Relaxed structures: P63/mmc Be(10-10) on I4/mcm W5Si3(110)

8 cells of Be(10-10) on 2 of W5Si3(110), with [0001] along [1-1-1]; the film is strained by +3.2% and +0.1% in the plane and −0.5% along its normal. The learned potential PET-MAD placed the film on the substrate, for up to three pairs of terminations. DFT then relaxed up to 6 Å on each side of the interface, with the rest of the substrate held and the rest of the film rigid, and the same atoms of each slab alone.

The interface (Be96Si24W40), relaxed in r2SCAN+rVV10:
160
Lattice="-2.4627 6.785 0 -9.8506 0 0 0 0 38.4" pbc="T T F"
Si -8.623 0.006 7.039
Si -6.163 0.001 7.045
Si -3.698 0.006 7.039
Si -1.238 0.001 7.045
Si -7.391 3.393 8.139
Si -2.465 3.393 8.139
W -9.85 2.028 8.151
W -4.924 2.028 8.151
W -9.855 4.762 8.152
W -4.929 4.762 8.152
W -7.388 1.05 9.097
W -2.463 1.05 9.097
W -7.387 5.735 9.097
W -2.462 5.735 9.097
Si -9.85 1.096 10.482
Si -4.925 1.096 10.482
W -11.081 3.393 10.527
W -8.62 3.393 10.528
W -6.155 3.393 10.527
W -3.695 3.393 10.528
Si -9.847 5.688 10.482
Si -4.922 5.688 10.482
W -7.387 0.999 11.849
W -2.462 0.999 11.849
W -7.385 5.784 11.849
W -2.46 5.784 11.849
Si -7.388 3.393 12.767
Si -2.463 3.393 12.767
W -9.851 2.029 12.879
W -4.925 2.029 12.879
W -9.851 4.756 12.879
W -4.925 4.756 12.879
Si -8.619 0 13.883
Si -6.157 0 13.883
Si -3.694 0 13.883
Si -1.231 0 13.883
W -7.393 2.022 14.889
W -2.474 2.025 14.919
W -7.374 4.76 14.889
W -2.477 4.751 14.899
Si -9.851 3.385 14.976
Si -4.939 3.395 15.01
W -9.869 0.997 15.916
W -4.924 1.018 15.898
W -9.868 5.768 15.893
W -4.929 5.76 15.94
Si -7.406 1.108 17.245
W -8.629 3.403 17.237
W -1.235 3.359 17.243
Si -7.375 5.686 17.242
Si -2.51 1.022 17.324
W -6.165 3.397 17.311
W -3.696 3.379 17.297
Si -2.515 5.66 17.288
W -4.989 0.967 18.631
W -9.867 5.804 18.632
W -9.883 0.976 18.651
W -5.007 5.694 18.849
Si -9.806 3.375 19.543
W -7.47 1.976 19.6
W -2.407 1.976 19.62
Si -4.858 3.24 19.604
W -2.268 4.752 19.635
W -7.527 4.907 19.6
Be -3.525 6.622 20.644
Be -11.111 6.739 20.576
Be -6.402 0.05 20.732
Be -4.236 0.512 20.888
Be -9.96 1.773 21.239
Be -3.984 4.648 21.199
Be -9.927 4.927 21.234
Be -5.998 4 21.327
Be -8.125 3.39 21.41
Be -6.05 1.925 21.735
Be -1.853 3.358 21.683
Be -2.262 1.222 21.782
Be -4.003 2.603 21.764
Be -5.408 5.986 21.818
Be -7.992 1.316 21.945
Be -7.577 5.375 21.931
Be -2.174 5.481 22.223
Be -10.168 6.235 23.044
Be -5.713 0.226 23.131
Be -4.8 4.385 23.128
Be -3.651 0.903 23.16
Be -9.066 2.751 23.21
Be -6.941 3.552 23.225
Be -1.244 2.006 23.328
Be -9.419 0.673 23.572
Be -10.755 4.111 23.63
Be -4.198 6.57 23.578
Be -5.182 2.313 23.733
Be -3.019 3.209 23.661
Be -8.614 4.864 23.725
Be -7.313 1.482 23.849
Be -6.485 5.674 23.785
Be -11.423 5.733 24.922
Be -3.68 4.881 25.034
Be -4.596 0.625 25.057
Be -2.455 1.471 25.09
Be -10.096 2.357 25.082
Be -7.974 3.182 25.115
Be -5.816 4.022 25.068
Be -9.222 6.552 25.058
Be -0.745 0.213 25.663
Be -8.441 1.061 25.663
Be -6.286 1.91 25.663
Be -4.131 2.758 25.663
Be -1.976 3.606 25.663
Be -9.672 4.454 25.663
Be -7.517 5.302 25.663
Be -5.362 6.15 25.663
Be -5.67 0.214 26.983
Be -3.515 1.062 26.983
Be -1.36 1.91 26.983
Be -9.056 2.759 26.983
Be -6.901 3.607 26.983
Be -4.746 4.455 26.983
Be -2.591 5.303 26.983
Be -10.287 6.151 26.983
Be -9.518 0.638 27.568
Be -7.363 1.486 27.568
Be -5.208 2.334 27.568
Be -3.053 3.182 27.568
Be -10.749 4.031 27.568
Be -8.594 4.879 27.568
Be -6.439 5.727 27.568
Be -4.285 6.575 27.568
Be -4.59 0.64 28.923
Be -2.436 1.488 28.923
Be -10.131 2.336 28.923
Be -7.977 3.184 28.923
Be -5.822 4.032 28.923
Be -3.667 4.88 28.923
Be -11.363 5.728 28.923
Be -9.208 6.576 28.923
Be -0.746 0.214 29.485
Be -8.441 1.062 29.485
Be -6.286 1.91 29.485
Be -4.132 2.759 29.485
Be -1.977 3.607 29.485
Be -9.673 4.455 29.485
Be -7.518 5.303 29.485
Be -5.363 6.151 29.485
Be -5.671 0.217 30.86
Be -3.516 1.065 30.86
Be -1.361 1.913 30.86
Be -9.057 2.761 30.86
Be -6.902 3.61 30.86
Be -4.747 4.458 30.86
Be -2.593 5.306 30.86
Be -10.288 6.154 30.86
Be -9.519 0.643 31.376
Be -7.364 1.491 31.376
Be -5.209 2.339 31.376
Be -3.054 3.187 31.376
Be -10.75 4.035 31.376
Be -8.595 4.883 31.376
Be -6.44 5.731 31.376
Be -4.286 6.579 31.376

The strained slab of P63/mmc Be(10-10) alone (Be96), relaxed in r2SCAN+rVV10:
96
Lattice="-2.4627 6.785 0 -9.8506 0 0 0 0 24" pbc="T T F"
Be -4.652 0.565 6.965
Be -2.497 1.413 6.965
Be -10.193 2.261 6.965
Be -8.038 3.109 6.965
Be -5.883 3.957 6.965
Be -3.728 4.805 6.965
Be -11.424 5.653 6.965
Be -9.269 6.502 6.965
Be -0.803 0.141 7.428
Be -8.499 0.989 7.428
Be -6.344 1.837 7.428
Be -4.189 2.685 7.428
Be -2.035 3.533 7.428
Be -9.73 4.381 7.428
Be -7.576 5.229 7.428
Be -5.421 6.077 7.428
Be -5.728 0.141 8.844
Be -3.573 0.989 8.844
Be -1.418 1.837 8.844
Be -9.114 2.685 8.844
Be -6.959 3.533 8.844
Be -4.804 4.382 8.844
Be -2.649 5.23 8.844
Be -10.345 6.078 8.844
Be -9.575 0.565 9.37
Be -7.42 1.414 9.37
Be -5.265 2.262 9.37
Be -3.11 3.11 9.37
Be -10.806 3.958 9.37
Be -8.652 4.806 9.37
Be -6.497 5.654 9.37
Be -4.342 6.502 9.37
Be -4.649 0.566 10.746
Be -2.495 1.414 10.746
Be -10.191 2.262 10.746
Be -8.036 3.11 10.746
Be -5.881 3.958 10.746
Be -3.726 4.806 10.746
Be -11.422 5.654 10.746
Be -9.267 6.502 10.746
Be -0.802 0.141 11.338
Be -8.497 0.99 11.338
Be -6.343 1.838 11.338
Be -4.188 2.686 11.338
Be -2.033 3.534 11.338
Be -9.729 4.382 11.338
Be -7.574 5.23 11.338
Be -5.419 6.078 11.338
Be -5.726 0.142 12.658
Be -3.571 0.99 12.658
Be -1.417 1.839 12.658
Be -9.112 2.687 12.658
Be -6.958 3.535 12.658
Be -4.803 4.383 12.658
Be -2.648 5.231 12.658
Be -10.344 6.079 12.658
Be -9.575 0.566 13.243
Be -7.42 1.414 13.243
Be -5.265 2.262 13.243
Be -3.11 3.111 13.243
Be -10.806 3.959 13.243
Be -8.651 4.807 13.243
Be -6.496 5.655 13.243
Be -4.341 6.503 13.243
Be -4.647 0.568 14.598
Be -2.492 1.416 14.598
Be -10.188 2.264 14.598
Be -8.033 3.112 14.598
Be -5.878 3.96 14.598
Be -3.724 4.808 14.598
Be -11.419 5.656 14.598
Be -9.265 6.505 14.598
Be -0.802 0.142 15.16
Be -8.498 0.99 15.16
Be -6.343 1.838 15.16
Be -4.188 2.687 15.16
Be -2.034 3.535 15.16
Be -9.729 4.383 15.16
Be -7.574 5.231 15.16
Be -5.42 6.079 15.16
Be -5.728 0.145 16.535
Be -3.573 0.993 16.535
Be -1.418 1.841 16.535
Be -9.114 2.69 16.535
Be -6.959 3.538 16.535
Be -4.804 4.386 16.535
Be -2.649 5.234 16.535
Be -10.345 6.082 16.535
Be -9.575 0.571 17.051
Be -7.421 1.419 17.051
Be -5.266 2.267 17.051
Be -3.111 3.115 17.051
Be -10.807 3.963 17.051
Be -8.652 4.811 17.051
Be -6.497 5.66 17.051
Be -4.342 6.508 17.051

The interface (Be96Si24W40), relaxed in r2SCAN+rVV10:
160
Lattice="-2.4627 6.785 0 -9.8506 0 0 0 0 38.4" pbc="T T F"
Si -8.618 0.001 6.899
Si -3.693 0.001 6.899
Si -7.383 3.392 7.845
Si -2.458 3.392 7.845
W -9.821 2.014 7.953
W -4.895 2.014 7.953
W -9.886 4.77 7.954
W -4.96 4.77 7.954
W -7.292 1.022 8.837
W -2.366 1.022 8.837
W -7.48 5.763 8.838
W -2.555 5.763 8.838
Si -9.831 1.097 10.248
Si -4.906 1.097 10.248
Si -9.866 5.69 10.248
Si -4.94 5.69 10.248
W -11.085 3.404 10.264
W -8.612 3.382 10.26
W -6.16 3.404 10.264
W -3.686 3.382 10.26
W -7.388 1.002 11.59
W -2.463 1.002 11.59
W -7.385 5.783 11.59
W -2.46 5.783 11.59
Si -7.388 3.393 12.51
Si -2.463 3.393 12.51
W -9.851 2.029 12.623
W -4.925 2.029 12.623
W -9.851 4.756 12.623
W -4.925 4.756 12.623
Si -8.619 0 13.627
Si -6.157 0 13.627
Si -3.694 0 13.627
Si -1.231 0 13.627
W -7.388 2.029 14.631
W -2.463 2.029 14.631
W -7.388 4.756 14.631
W -2.463 4.756 14.631
Si -9.876 3.382 14.74
Si -4.893 3.392 14.751
W -4.915 1.002 15.649
W -9.856 5.776 15.63
W -9.858 0.991 15.669
W -4.922 5.77 15.659
Si -7.412 1.086 16.996
W -8.625 3.393 16.98
W -6.154 3.37 17
W -1.235 3.382 17.034
Si -7.352 5.673 17.011
Si -2.476 5.659 17.034
Si -2.437 1.104 17.052
W -3.696 3.393 17.062
W -4.843 1.065 18.322
W -9.858 5.699 18.324
W -9.865 0.973 18.404
W -4.944 5.772 18.426
W -7.454 2.001 19.321
Si -9.82 3.294 19.366
Si -5.017 3.448 19.404
W -7.425 4.725 19.35
W -2.472 4.811 19.438
W -2.435 2.02 19.488
Si -6.101 0.087 20.219
Be -10.927 6.65 20.201
Be -6.202 6.72 20.409
Si -1.22 0.029 20.578
Be -9.949 4.811 21.032
Be -4.278 2.683 21.377
Be -8.258 3.365 21.455
Be -2.255 3.539 21.457
Be -8.612 1.319 21.57
Be -6.562 1.895 21.61
Be -7.748 5.422 21.621
Be -6.035 4.075 21.651
Be -10.391 2.409 21.836
Be -2.648 1.455 21.927
Be -3.892 4.83 21.865
Be -11.721 5.746 21.928
Be -4.865 0.663 22.149
Be -9.612 6.648 22.176
Be -4.468 6.571 23.191
Be -9.765 0.677 23.265
Be -5.42 2.36 23.311
Be -3.295 3.199 23.316
Be -10.996 4.046 23.27
Be -8.918 4.878 23.287
Be -6.611 5.785 23.32
Be -7.57 1.475 23.45
Be -7.134 3.641 23.736
Be -9.292 2.75 23.813
Be -4.968 4.496 23.82
Be -3.71 1.078 23.914
Be -1.585 1.935 23.858
Be -2.836 5.318 23.884
Be -5.896 0.193 23.963
Be -10.576 6.136 23.985
Be -0.975 0.234 25.197
Be -8.687 1.083 25.249
Be -4.367 2.783 25.208
Be -2.211 3.616 25.222
Be -9.91 4.439 25.208
Be -7.756 5.293 25.238
Be -5.582 6.16 25.212
Be -6.512 1.933 25.252
Be -4.827 0.649 25.847
Be -2.672 1.498 25.847
Be -10.368 2.346 25.847
Be -8.213 3.194 25.847
Be -6.059 4.042 25.847
Be -3.904 4.89 25.847
Be -11.6 5.738 25.847
Be -9.445 6.586 25.847
Be -9.752 0.65 27.167
Be -7.597 1.498 27.167
Be -5.442 2.347 27.167
Be -3.287 3.195 27.167
Be -10.983 4.043 27.167
Be -8.828 4.891 27.167
Be -6.673 5.739 27.167
Be -4.519 6.587 27.167
Be -5.904 0.226 27.752
Be -3.749 1.074 27.752
Be -1.595 1.922 27.752
Be -9.29 2.77 27.752
Be -7.136 3.619 27.752
Be -4.981 4.467 27.752
Be -2.826 5.315 27.752
Be -10.522 6.163 27.752
Be -0.977 0.228 29.107
Be -8.673 1.076 29.107
Be -6.518 1.924 29.107
Be -4.363 2.772 29.107
Be -2.208 3.62 29.107
Be -9.904 4.468 29.107
Be -7.749 5.316 29.107
Be -5.594 6.164 29.107
Be -4.828 0.65 29.669
Be -2.673 1.498 29.669
Be -10.369 2.347 29.669
Be -8.214 3.195 29.669
Be -6.059 4.043 29.669
Be -3.904 4.891 29.669
Be -11.6 5.739 29.669
Be -9.445 6.587 29.669
Be -9.753 0.653 31.044
Be -7.598 1.501 31.044
Be -5.444 2.349 31.044
Be -3.289 3.198 31.044
Be -10.985 4.046 31.044
Be -8.83 4.894 31.044
Be -6.675 5.742 31.044
Be -4.52 6.59 31.044
Be -5.905 0.231 31.56
Be -3.75 1.079 31.56
Be -1.596 1.927 31.56
Be -9.291 2.775 31.56
Be -7.137 3.623 31.56
Be -4.982 4.471 31.56
Be -2.827 5.319 31.56
Be -10.523 6.168 31.56
